Relaxed structures from a DFT study of the reaction Ni* + TiF4(g) → [1 Ti in Ni's place, with 2 F adsorbed]* + NiF2(g) at a top Ni atom (originally bonded to 5 O) on bare NiO(100)

They can include metastable forms and reference structures, such as a clean host or a free molecule. Learned potentials proposed many of the starting structures, and made any amorphous part.

A slab (F2Ni79O80Ti, net moment 2 μB), relaxed in r2SCAN+rVV10 with the first 64 atoms held:
162
Lattice="11.7531 0 0 2.9383 11.7208 0 0 0 27.5" pbc="T T F"
O 0 0.001 6
O 2.938 0.001 6
O 5.876 0.001 6
O 8.815 0.001 6
Ni 1.469 1.471 6.013
Ni 4.407 1.471 6.012
Ni 7.346 1.471 6.012
Ni 10.284 1.471 6.012
O 2.938 2.932 6
O 5.876 2.932 6
O 8.815 2.932 6
O 11.753 2.932 6
Ni 1.469 4.401 6.013
Ni 4.407 4.401 6.013
Ni 7.346 4.401 6.013
Ni 10.284 4.401 6.013
O 2.938 5.862 6
O 5.876 5.862 6
O 8.815 5.862 6
O 11.753 5.862 6
Ni 4.407 7.331 6.013
Ni 7.346 7.331 6.013
Ni 10.284 7.331 6.013
Ni 13.222 7.331 6.013
O 2.938 8.792 6
O 5.877 8.792 6
O 8.815 8.792 6
O 11.753 8.792 6
Ni 4.407 10.261 6.013
Ni 7.346 10.261 6.013
Ni 10.284 10.261 6.013
Ni 13.222 10.261 6.013
Ni 2.938 2.915 8.049
Ni 5.877 2.915 8.049
Ni 8.815 2.915 8.049
Ni 11.753 2.915 8.049
Ni 2.938 5.845 8.049
Ni 5.877 5.845 8.049
Ni 8.815 5.845 8.049
Ni 11.753 5.845 8.049
Ni 2.938 8.775 8.049
Ni 5.877 8.775 8.049
Ni 8.815 8.775 8.049
Ni 11.753 8.775 8.049
Ni 2.938 11.705 8.049
Ni 5.876 11.705 8.049
Ni 8.815 11.705 8.049
Ni 11.753 11.705 8.049
O 1.469 1.448 8.062
O 4.407 1.448 8.061
O 7.346 1.448 8.061
O 10.284 1.448 8.062
O 1.469 4.378 8.062
O 4.407 4.378 8.062
O 7.346 4.378 8.062
O 10.284 4.378 8.062
O 4.407 7.308 8.062
O 7.346 7.308 8.062
O 10.284 7.308 8.062
O 13.222 7.308 8.062
O 4.407 10.238 8.062
O 7.346 10.238 8.062
O 10.284 10.238 8.062
O 13.222 10.238 8.062
Ni 1.468 1.445 10.138
Ni 4.405 1.442 10.135
Ni 7.347 1.436 10.13
Ni 10.286 1.441 10.136
O 2.94 2.903 10.136
O 5.878 2.902 10.129
O 8.81 2.9 10.127
O 11.753 2.903 10.136
Ni 1.469 4.367 10.139
Ni 4.408 4.366 10.125
Ni 7.346 4.368 10.126
Ni 10.282 4.366 10.124
O 2.939 5.837 10.122
O 5.877 5.838 10.126
O 8.811 5.837 10.124
O 11.754 5.837 10.114
Ni 4.408 7.305 10.127
Ni 7.348 7.305 10.124
Ni 10.283 7.307 10.124
Ni 13.22 7.306 10.138
O 2.94 8.77 10.141
O 5.878 8.773 10.127
O 8.812 8.773 10.127
O 11.754 8.77 10.139
Ni 4.404 10.235 10.133
Ni 7.346 10.238 10.128
Ni 10.289 10.23 10.136
Ni 13.223 10.229 10.139
O 2.938 11.696 10.136
O 5.874 11.698 10.134
O 8.815 11.697 10.134
O 11.757 11.694 10.136
O 1.467 1.435 12.215
O 4.405 1.437 12.209
O 7.346 1.427 12.204
O 10.286 1.431 12.21
Ni 2.927 2.914 12.233
Ni 5.878 2.891 12.206
Ni 8.812 2.889 12.207
Ni 11.76 2.914 12.232
O 10.259 4.348 12.176
O 1.477 4.359 12.222
O 4.423 4.364 12.188
O 7.337 4.366 12.197
Ni 2.939 5.832 12.169
Ni 5.875 5.834 12.189
Ni 8.812 5.827 12.198
Ni 11.75 5.823 12.164
O 4.43 7.312 12.225
O 7.343 7.303 12.193
O 10.264 7.31 12.18
O 13.232 7.298 12.223
Ni 2.936 8.735 12.226
Ni 11.766 8.737 12.24
Ni 5.878 8.764 12.19
Ni 8.815 8.768 12.205
O 4.403 10.222 12.214
O 7.34 10.231 12.204
O 10.292 10.222 12.211
O 13.235 10.211 12.222
Ni 2.937 11.69 12.221
Ni 5.873 11.698 12.215
Ni 8.817 11.688 12.215
Ni 11.76 11.681 12.219
O 11.626 5.808 14.112
O 3.123 5.894 14.143
Ni 4.418 4.314 14.235
Ni 7.35 4.332 14.24
Ni 10.264 4.338 14.231
O 8.781 5.81 14.244
O 5.854 5.878 14.236
Ni 7.376 7.28 14.238
Ni 10.263 7.272 14.23
O 5.845 8.713 14.239
Ni 7.356 10.224 14.248
Ni 4.401 1.426 14.26
Ni 7.348 1.404 14.253
Ni 10.289 1.418 14.261
Ni 1.466 1.457 14.266
O 2.939 2.908 14.282
O 5.883 2.889 14.26
O 8.801 2.873 14.259
O 11.747 2.893 14.278
O 3.016 8.681 14.295
O 11.768 8.723 14.293
O 8.802 8.755 14.259
Ni 10.294 10.193 14.261
Ni 13.216 10.185 14.265
Ni 4.414 10.253 14.257
O 2.936 11.662 14.272
O 5.877 11.679 14.267
O 8.815 11.674 14.264
O 11.764 11.661 14.266
Ni 1.423 4.457 14.432
Ni 13.148 7.108 14.448
Ti 4.398 7.292 14.477
F 1.461 5.736 16.016
F 4.485 7.27 16.248

A slab (F2Ni79O80Ti, net moment 2 μB), relaxed in r2SCAN+rVV10 with the first 64 atoms held:
162
Lattice="11.7531 0 0 2.9383 11.7208 0 0 0 27.5" pbc="T T F"
O 0 0.001 6
O 2.938 0.001 6
O 5.876 0.001 6
O 8.815 0.001 6
Ni 1.469 1.471 6.013
Ni 4.407 1.471 6.012
Ni 7.346 1.471 6.012
Ni 10.284 1.471 6.012
O 2.938 2.932 6
O 5.876 2.932 6
O 8.815 2.932 6
O 11.753 2.932 6
Ni 1.469 4.401 6.013
Ni 4.407 4.401 6.013
Ni 7.346 4.401 6.013
Ni 10.284 4.401 6.013
O 2.938 5.862 6
O 5.876 5.862 6
O 8.815 5.862 6
O 11.753 5.862 6
Ni 4.407 7.331 6.013
Ni 7.346 7.331 6.013
Ni 10.284 7.331 6.013
Ni 13.222 7.331 6.013
O 2.938 8.792 6
O 5.877 8.792 6
O 8.815 8.792 6
O 11.753 8.792 6
Ni 4.407 10.261 6.013
Ni 7.346 10.261 6.013
Ni 10.284 10.261 6.013
Ni 13.222 10.261 6.013
Ni 2.938 2.915 8.049
Ni 5.877 2.915 8.049
Ni 8.815 2.915 8.049
Ni 11.753 2.915 8.049
Ni 2.938 5.845 8.049
Ni 5.877 5.845 8.049
Ni 8.815 5.845 8.049
Ni 11.753 5.845 8.049
Ni 2.938 8.775 8.049
Ni 5.877 8.775 8.049
Ni 8.815 8.775 8.049
Ni 11.753 8.775 8.049
Ni 2.938 11.705 8.049
Ni 5.876 11.705 8.049
Ni 8.815 11.705 8.049
Ni 11.753 11.705 8.049
O 1.469 1.448 8.062
O 4.407 1.448 8.061
O 7.346 1.448 8.061
O 10.284 1.448 8.062
O 1.469 4.378 8.062
O 4.407 4.378 8.062
O 7.346 4.378 8.062
O 10.284 4.378 8.062
O 4.407 7.308 8.062
O 7.346 7.308 8.062
O 10.284 7.308 8.062
O 13.222 7.308 8.062
O 4.407 10.238 8.062
O 7.346 10.238 8.062
O 10.284 10.238 8.062
O 13.222 10.238 8.062
Ni 1.469 1.447 10.137
Ni 4.408 1.445 10.126
Ni 7.346 1.443 10.128
Ni 10.283 1.446 10.126
O 2.939 2.912 10.134
O 5.877 2.911 10.128
O 8.81 2.912 10.129
O 11.751 2.912 10.136
Ni 1.47 4.368 10.137
Ni 4.405 4.368 10.133
Ni 7.345 4.374 10.129
Ni 10.287 4.37 10.135
O 2.941 5.838 10.137
O 5.873 5.839 10.136
O 8.815 5.838 10.133
O 11.758 5.836 10.135
Ni 4.407 7.305 10.138
Ni 7.345 7.303 10.133
Ni 10.285 7.298 10.13
Ni 13.223 7.302 10.134
O 2.936 8.76 10.139
O 5.876 8.761 10.138
O 8.816 8.761 10.127
O 11.751 8.761 10.127
Ni 4.407 10.232 10.138
Ni 7.347 10.229 10.126
Ni 10.284 10.229 10.128
Ni 13.222 10.229 10.125
O 2.938 11.696 10.115
O 5.88 11.697 10.115
O 8.818 11.696 10.126
O 11.753 11.696 10.125
O 1.469 1.444 12.209
O 4.423 1.448 12.185
O 7.344 1.438 12.194
O 10.266 1.446 12.182
Ni 2.929 2.88 12.233
Ni 5.877 2.902 12.207
Ni 8.813 2.903 12.208
Ni 11.763 2.881 12.234
O 1.479 4.371 12.217
O 4.406 4.369 12.21
O 7.339 4.379 12.206
O 10.287 4.366 12.208
Ni 2.943 5.829 12.208
Ni 5.868 5.834 12.205
Ni 8.816 5.826 12.213
Ni 11.757 5.821 12.216
O 7.334 7.298 12.212
O 10.285 7.287 12.206
O 13.233 7.298 12.213
Ni 2.953 8.773 12.223
Ni 5.861 8.773 12.222
Ni 8.817 8.752 12.207
Ni 11.752 8.751 12.207
O 4.408 10.204 12.213
O 7.359 10.204 12.185
O 10.286 10.218 12.195
O 13.212 10.202 12.185
Ni 2.944 11.688 12.173
Ni 5.871 11.688 12.173
Ni 8.816 11.688 12.201
Ni 11.752 11.688 12.201
O 4.406 7.296 12.27
O 5.989 11.671 14.127
O 14.577 11.67 14.127
Ni 4.417 1.418 14.238
Ni 7.345 1.413 14.244
Ni 10.273 1.419 14.236
Ni 7.35 4.336 14.249
Ni 7.363 10.218 14.229
Ni 10.284 10.203 14.246
Ni 13.204 10.218 14.229
O 8.832 11.671 14.245
O 11.736 11.669 14.244
O 2.941 2.891 14.284
O 5.886 2.899 14.261
O 8.805 2.889 14.258
O 11.748 2.88 14.282
Ni 1.462 4.303 14.259
Ni 4.402 4.318 14.256
Ni 10.289 4.332 14.259
O 8.808 5.811 14.266
O 11.766 5.806 14.267
O 3 5.876 14.256
O 5.816 5.873 14.254
Ni 7.375 7.27 14.255
Ni 10.286 7.268 14.255
Ni 13.194 7.264 14.257
O 2.992 8.691 14.295
O 5.824 8.691 14.291
O 8.81 8.738 14.262
O 11.761 8.736 14.263
Ni 1.468 1.327 14.435
Ti 4.405 7.353 14.488
Ni 4.407 10.475 14.492
F 1.467 0.059 16.063
F 4.408 7.253 16.263

A slab (F2Ni79O80Ti, net moment 2 μB), relaxed in r2SCAN+rVV10 with the first 64 atoms held:
162
Lattice="11.7531 0 0 2.9383 11.7208 0 0 0 27.5" pbc="T T F"
O 0 0.001 6
O 2.938 0.001 6
O 5.876 0.001 6
O 8.815 0.001 6
Ni 1.469 1.471 6.013
Ni 4.407 1.471 6.012
Ni 7.346 1.471 6.012
Ni 10.284 1.471 6.012
O 2.938 2.932 6
O 5.876 2.932 6
O 8.815 2.932 6
O 11.753 2.932 6
Ni 1.469 4.401 6.013
Ni 4.407 4.401 6.013
Ni 7.346 4.401 6.013
Ni 10.284 4.401 6.013
O 2.938 5.862 6
O 5.876 5.862 6
O 8.815 5.862 6
O 11.753 5.862 6
Ni 4.407 7.331 6.013
Ni 7.346 7.331 6.013
Ni 10.284 7.331 6.013
Ni 13.222 7.331 6.013
O 2.938 8.792 6
O 5.877 8.792 6
O 8.815 8.792 6
O 11.753 8.792 6
Ni 4.407 10.261 6.013
Ni 7.346 10.261 6.013
Ni 10.284 10.261 6.013
Ni 13.222 10.261 6.013
Ni 2.938 2.915 8.049
Ni 5.877 2.915 8.049
Ni 8.815 2.915 8.049
Ni 11.753 2.915 8.049
Ni 2.938 5.845 8.049
Ni 5.877 5.845 8.049
Ni 8.815 5.845 8.049
Ni 11.753 5.845 8.049
Ni 2.938 8.775 8.049
Ni 5.877 8.775 8.049
Ni 8.815 8.775 8.049
Ni 11.753 8.775 8.049
Ni 2.938 11.705 8.049
Ni 5.876 11.705 8.049
Ni 8.815 11.705 8.049
Ni 11.753 11.705 8.049
O 1.469 1.448 8.062
O 4.407 1.448 8.061
O 7.346 1.448 8.061
O 10.284 1.448 8.062
O 1.469 4.378 8.062
O 4.407 4.378 8.062
O 7.346 4.378 8.062
O 10.284 4.378 8.062
O 4.407 7.308 8.062
O 7.346 7.308 8.062
O 10.284 7.308 8.062
O 13.222 7.308 8.062
O 4.407 10.238 8.062
O 7.346 10.238 8.062
O 10.284 10.238 8.062
O 13.222 10.238 8.062
Ni 1.468 1.444 10.132
Ni 4.408 1.442 10.13
Ni 7.346 1.441 10.13
Ni 10.284 1.442 10.131
O 2.942 2.907 10.127
O 5.877 2.909 10.13
O 8.812 2.907 10.129
O 11.751 2.906 10.128
Ni 1.468 4.371 10.143
Ni 4.406 4.369 10.131
Ni 7.347 4.371 10.131
Ni 10.285 4.372 10.133
O 2.941 5.839 10.133
O 5.876 5.838 10.132
O 8.813 5.836 10.128
O 11.753 5.838 10.13
Ni 4.407 7.302 10.133
Ni 7.349 7.302 10.128
Ni 10.285 7.301 10.131
Ni 13.22 7.3 10.132
O 2.939 8.766 10.133
O 5.876 8.767 10.128
O 8.813 8.768 10.128
O 11.756 8.766 10.13
Ni 4.407 10.235 10.13
Ni 7.346 10.234 10.128
Ni 10.285 10.231 10.13
Ni 13.222 10.232 10.132
O 2.938 11.694 10.129
O 5.875 11.694 10.128
O 8.816 11.696 10.128
O 11.752 11.694 10.128
O 1.468 1.425 12.2
O 4.417 1.428 12.191
O 7.345 1.435 12.2
O 10.274 1.426 12.191
Ni 2.93 2.902 12.211
Ni 5.875 2.897 12.21
Ni 8.816 2.899 12.212
Ni 11.757 2.905 12.212
O 1.477 4.368 12.222
O 4.415 4.374 12.21
O 7.336 4.374 12.204
O 10.273 4.365 12.201
Ni 2.937 5.822 12.201
Ni 5.87 5.832 12.201
Ni 8.817 5.827 12.212
Ni 11.757 5.818 12.216
O 4.417 7.302 12.241
O 7.34 7.296 12.202
O 10.277 7.304 12.195
O 13.233 7.3 12.213
Ni 2.944 8.751 12.204
Ni 5.876 8.758 12.194
Ni 8.816 8.761 12.208
Ni 11.755 8.755 12.213
O 4.406 10.219 12.204
O 7.341 10.222 12.201
O 10.286 10.223 12.2
O 13.231 10.216 12.207
Ni 2.937 11.693 12.211
Ni 5.877 11.695 12.209
Ni 8.818 11.688 12.209
Ni 11.753 11.687 12.21
Ni 4.408 1.41 14.247
Ni 10.282 1.416 14.248
O 2.978 2.842 14.218
O 11.71 2.843 14.219
Ni 7.356 4.332 14.248
O 3.052 5.929 14.229
O 11.71 5.853 14.223
Ni 7.38 7.28 14.247
Ni 10.279 7.274 14.248
O 5.838 8.708 14.241
Ni 7.354 10.22 14.246
Ni 13.215 10.218 14.25
Ni 4.411 10.251 14.249
Ni 1.467 1.448 14.265
Ni 7.346 1.414 14.251
O 5.885 2.9 14.258
O 8.803 2.886 14.256
Ni 4.382 4.298 14.262
Ni 10.301 4.343 14.264
O 8.792 5.809 14.26
O 5.822 5.882 14.259
Ni 13.176 7.247 14.267
O 3.002 8.698 14.263
O 8.804 8.751 14.26
O 11.77 8.752 14.26
Ni 10.287 10.204 14.252
O 2.937 11.658 14.259
O 5.877 11.662 14.257
O 8.82 11.671 14.258
O 11.751 11.669 14.258
Ni 1.437 4.315 14.429
Ti 4.402 7.276 14.492
F 1.521 4.394 16.258
F 4.459 7.333 16.263

A slab (F2Ni79O80Ti, net moment 2 μB), relaxed in r2SCAN+rVV10 with the first 64 atoms held:
162
Lattice="11.7531 0 0 2.9383 11.7208 0 0 0 27.5" pbc="T T F"
O 0 0.001 6
O 2.938 0.001 6
O 5.876 0.001 6
O 8.815 0.001 6
Ni 1.469 1.471 6.013
Ni 4.407 1.471 6.012
Ni 7.346 1.471 6.012
Ni 10.284 1.471 6.012
O 2.938 2.932 6
O 5.876 2.932 6
O 8.815 2.932 6
O 11.753 2.932 6
Ni 1.469 4.401 6.013
Ni 4.407 4.401 6.013
Ni 7.346 4.401 6.013
Ni 10.284 4.401 6.013
O 2.938 5.862 6
O 5.876 5.862 6
O 8.815 5.862 6
O 11.753 5.862 6
Ni 4.407 7.331 6.013
Ni 7.346 7.331 6.013
Ni 10.284 7.331 6.013
Ni 13.222 7.331 6.013
O 2.938 8.792 6
O 5.877 8.792 6
O 8.815 8.792 6
O 11.753 8.792 6
Ni 4.407 10.261 6.013
Ni 7.346 10.261 6.013
Ni 10.284 10.261 6.013
Ni 13.222 10.261 6.013
Ni 2.938 2.915 8.049
Ni 5.877 2.915 8.049
Ni 8.815 2.915 8.049
Ni 11.753 2.915 8.049
Ni 2.938 5.845 8.049
Ni 5.877 5.845 8.049
Ni 8.815 5.845 8.049
Ni 11.753 5.845 8.049
Ni 2.938 8.775 8.049
Ni 5.877 8.775 8.049
Ni 8.815 8.775 8.049
Ni 11.753 8.775 8.049
Ni 2.938 11.705 8.049
Ni 5.876 11.705 8.049
Ni 8.815 11.705 8.049
Ni 11.753 11.705 8.049
O 1.469 1.448 8.062
O 4.407 1.448 8.061
O 7.346 1.448 8.061
O 10.284 1.448 8.062
O 1.469 4.378 8.062
O 4.407 4.378 8.062
O 7.346 4.378 8.062
O 10.284 4.378 8.062
O 4.407 7.308 8.062
O 7.346 7.308 8.062
O 10.284 7.308 8.062
O 13.222 7.308 8.062
O 4.407 10.238 8.062
O 7.346 10.238 8.062
O 10.284 10.238 8.062
O 13.222 10.238 8.062
Ni 1.468 1.442 10.132
Ni 4.407 1.442 10.13
Ni 7.346 1.439 10.13
Ni 10.285 1.441 10.131
O 2.938 2.907 10.129
O 5.877 2.907 10.128
O 8.813 2.904 10.127
O 11.756 2.907 10.131
Ni 1.469 4.373 10.133
Ni 4.407 4.37 10.129
Ni 7.347 4.371 10.129
Ni 10.284 4.371 10.13
O 2.94 5.835 10.132
O 5.876 5.837 10.128
O 8.813 5.836 10.126
O 11.752 5.835 10.127
Ni 4.406 7.302 10.134
Ni 7.348 7.302 10.127
Ni 10.284 7.302 10.132
Ni 13.22 7.302 10.141
O 2.94 8.768 10.135
O 5.875 8.767 10.129
O 8.814 8.768 10.128
O 11.754 8.768 10.128
Ni 4.406 10.233 10.131
Ni 7.346 10.232 10.13
Ni 10.284 10.232 10.13
Ni 13.223 10.231 10.134
O 2.939 11.696 10.131
O 5.876 11.697 10.128
O 8.812 11.699 10.128
O 11.755 11.696 10.13
O 1.471 1.434 12.203
O 4.406 1.439 12.202
O 7.345 1.434 12.199
O 10.286 1.433 12.2
Ni 2.936 2.901 12.213
Ni 5.879 2.896 12.207
Ni 8.815 2.895 12.21
Ni 11.754 2.901 12.213
O 1.481 4.368 12.211
O 4.41 4.367 12.198
O 7.34 4.368 12.201
O 10.275 4.355 12.189
Ni 2.937 5.841 12.205
Ni 5.874 5.833 12.195
Ni 8.818 5.828 12.21
Ni 11.755 5.834 12.208
O 4.413 7.292 12.244
O 7.344 7.296 12.196
O 10.274 7.295 12.201
O 13.231 7.292 12.222
Ni 2.938 8.742 12.21
Ni 5.873 8.752 12.199
Ni 8.818 8.76 12.21
Ni 11.756 8.752 12.211
O 4.41 10.223 12.203
O 7.339 10.224 12.202
O 10.277 10.234 12.191
O 13.235 10.219 12.214
Ni 2.938 11.686 12.215
Ni 5.878 11.692 12.208
Ni 8.813 11.69 12.209
Ni 11.756 11.684 12.212
Ni 4.424 4.312 14.243
Ni 7.357 4.338 14.245
Ni 10.279 4.342 14.246
O 11.713 5.767 14.211
O 3.053 5.851 14.249
O 5.837 5.872 14.235
Ni 7.372 7.276 14.245
O 5.841 8.695 14.238
O 11.713 8.791 14.214
Ni 4.425 10.245 14.249
Ni 7.355 10.211 14.247
Ni 10.278 10.209 14.246
Ni 1.467 1.424 14.254
Ni 4.407 1.417 14.252
Ni 7.349 1.409 14.25
Ni 10.286 1.413 14.251
O 2.933 2.899 14.263
O 5.885 2.89 14.259
O 8.808 2.879 14.258
O 11.76 2.877 14.256
Ni 1.449 4.361 14.263
O 8.799 5.813 14.257
Ni 10.298 7.275 14.264
O 3.051 8.714 14.253
O 8.8 8.746 14.256
Ni 13.205 10.195 14.265
O 2.934 11.661 14.264
O 5.884 11.675 14.261
O 8.806 11.68 14.259
O 11.761 11.679 14.256
Ni 13.141 7.283 14.425
Ti 4.35 7.278 14.509
F 4.546 7.279 16.26
F 13.137 7.277 16.257
